Relaxed surfaces of TaMo2Be2 (P4/mbm)

Miller indices refer to the conventional cell with roughly a = 6.3 Å, c = 3.3 Å. A slab's termination, or an adsorbate's site, needn't be the most stable one. Unless it was free, the lattice is the bulk crystal's, which may come from another functional.

A (001) slab (12 Be, 12 Mo and 6 Ta atoms), relaxed in RPBE with the first 16 atoms held:
30
Lattice="6.358 0 0 0 6.358 0 0 0 23.0792" pbc="T T F"
Be 3.907 0.728 6.293
Be 0.728 2.451 6.293
Be 5.63 3.907 6.293
Be 2.451 5.63 6.293
Ta 0 0 6.368
Ta 3.179 3.179 6.368
Mo 2.051 1.128 7.795
Mo 5.23 2.051 7.795
Mo 1.128 4.307 7.795
Mo 4.307 5.23 7.795
Ta 0 0 9.472
Be 3.911 0.732 9.472
Be 0.732 2.448 9.472
Ta 3.179 3.179 9.472
Be 5.627 3.911 9.472
Be 2.448 5.627 9.472
Mo 2.058 1.121 11.065
Mo 5.237 2.058 11.065
Mo 1.121 4.3 11.065
Mo 4.3 5.237 11.065
Be 3.915 0.736 12.671
Be 0.736 2.443 12.671
Be 5.622 3.915 12.671
Be 2.443 5.622 12.671
Ta 0 0 12.769
Ta 3.179 3.179 12.769
Mo 2.087 1.092 14.207
Mo 5.266 2.087 14.207
Mo 1.092 4.271 14.207
Mo 4.271 5.266 14.207

A (001) slab with N added as an adsorbate (12 Be, 12 Mo, 1 N and 6 Ta atoms), relaxed in RPBE with the first 14 atoms held:
31
Lattice="6.358 0 0 0 6.358 0 0 0 23.0792" pbc="T T F"
Mo 2.086 1.093 6.339
Mo 5.265 2.086 6.339
Mo 1.093 4.272 6.339
Mo 4.272 5.265 6.339
Ta 0 0 7.782
Ta 3.179 3.179 7.782
Be 3.915 0.736 7.873
Be 0.736 2.443 7.873
Be 5.622 3.915 7.873
Be 2.443 5.622 7.873
Mo 2.055 1.124 9.472
Mo 5.234 2.055 9.472
Mo 1.124 4.303 9.472
Mo 4.303 5.234 9.472
Be 3.912 0.744 11.054
Be 0.74 2.438 11.119
Ta 3.181 3.175 11.059
Be 5.632 3.905 11.056
Be 2.435 5.625 11.054
Ta 0.004 6.355 11.059
Mo 4.287 5.25 12.591
Mo 2.104 1.075 12.821
Mo 5.207 2.033 12.787
Mo 1.147 4.331 12.788
Be 0.725 2.454 14.23
Ta 3.247 3.197 14.241
Ta 6.341 6.29 14.241
Be 5.547 3.991 14.311
Be 3.99 0.594 14.364
Be 2.586 5.548 14.365
N 4.338 5.2 14.8

A (001) slab with N added as an adsorbate (12 Be, 12 Mo, 1 N and 6 Ta atoms), relaxed in RPBE with the first 16 atoms held:
31
Lattice="6.358 0 0 0 6.358 0 0 0 23.0792" pbc="T T F"
Be 3.907 0.728 6.293
Be 0.728 2.451 6.293
Be 5.63 3.907 6.293
Be 2.451 5.63 6.293
Ta 0 0 6.368
Ta 3.179 3.179 6.368
Mo 2.051 1.128 7.795
Mo 5.23 2.051 7.795
Mo 1.128 4.307 7.795
Mo 4.307 5.23 7.795
Ta 0 0 9.472
Be 3.911 0.732 9.472
Be 0.732 2.448 9.472
Ta 3.179 3.179 9.472
Be 5.627 3.911 9.472
Be 2.448 5.627 9.472
Mo 2.068 1.111 11.064
Mo 5.222 2.053 11.067
Mo 1.126 4.315 11.067
Mo 4.297 5.24 11.077
Be 0.743 2.436 12.566
Be 3.909 0.74 12.725
Be 5.64 3.897 12.717
Be 2.439 5.628 12.725
Ta 3.191 3.193 12.755
Ta 6.344 6.346 12.755
Mo 4.292 5.245 14.206
Mo 1.973 1.206 14.265
Mo 5.401 2.035 14.277
Mo 1.144 4.136 14.277
N 0.732 2.447 15.243

A (001) slab with O added as an adsorbate (12 Be, 12 Mo, 1 O and 6 Ta atoms), relaxed in RPBE with the first 16 atoms held:
31
Lattice="6.358 0 0 0 6.358 0 0 0 23.0792" pbc="T T F"
Be 3.907 0.728 6.293
Be 0.728 2.451 6.293
Be 5.63 3.907 6.293
Be 2.451 5.63 6.293
Ta 0 0 6.368
Ta 3.179 3.179 6.368
Mo 2.051 1.128 7.795
Mo 5.23 2.051 7.795
Mo 1.128 4.307 7.795
Mo 4.307 5.23 7.795
Ta 0 0 9.472
Be 3.911 0.732 9.472
Be 0.732 2.448 9.472
Ta 3.179 3.179 9.472
Be 5.627 3.911 9.472
Be 2.448 5.627 9.472
Mo 2.059 1.131 11.067
Mo 5.236 2.057 11.075
Mo 1.113 4.292 11.06
Mo 4.31 5.238 11.067
Be 2.431 5.61 12.571
Be 0.746 2.452 12.684
Be 5.631 3.925 12.684
Ta 6.334 0.014 12.76
Be 3.9 0.721 12.752
Ta 3.193 3.155 12.76
Mo 5.319 2.14 14.215
Mo 1.172 4.351 14.239
Mo 1.994 0.952 14.262
Mo 4.131 5.173 14.262
O 2.451 5.63 15.34

A (001) slab (12 Be, 12 Mo and 6 Ta atoms), relaxed in RPBE with the first 16 atoms held:
30
Lattice="6.358 0 0 0 6.358 0 0 0 23.0792" pbc="T T F"
Be 3.907 0.728 6.293
Be 0.728 2.451 6.293
Be 5.63 3.907 6.293
Be 2.451 5.63 6.293
Ta 0 0 6.368
Ta 3.179 3.179 6.368
Mo 2.051 1.128 7.795
Mo 5.23 2.051 7.795
Mo 1.128 4.307 7.795
Mo 4.307 5.23 7.795
Ta 0 0 9.472
Be 3.911 0.732 9.472
Be 0.732 2.448 9.472
Ta 3.179 3.179 9.472
Be 5.627 3.911 9.472
Be 2.448 5.627 9.472
Mo 2.045 1.134 11.061
Mo 5.251 2.072 11.071
Mo 1.107 4.286 11.071
Mo 4.313 5.224 11.061
Be 3.917 0.738 12.587
Be 2.441 5.621 12.588
Ta 0 0 12.767
Be 0.735 2.443 12.752
Ta 3.179 3.179 12.767
Be 5.622 3.914 12.752
Mo 2.176 1.004 14.198
Mo 5.176 1.997 14.211
Mo 1.181 4.36 14.211
Mo 4.183 5.355 14.198
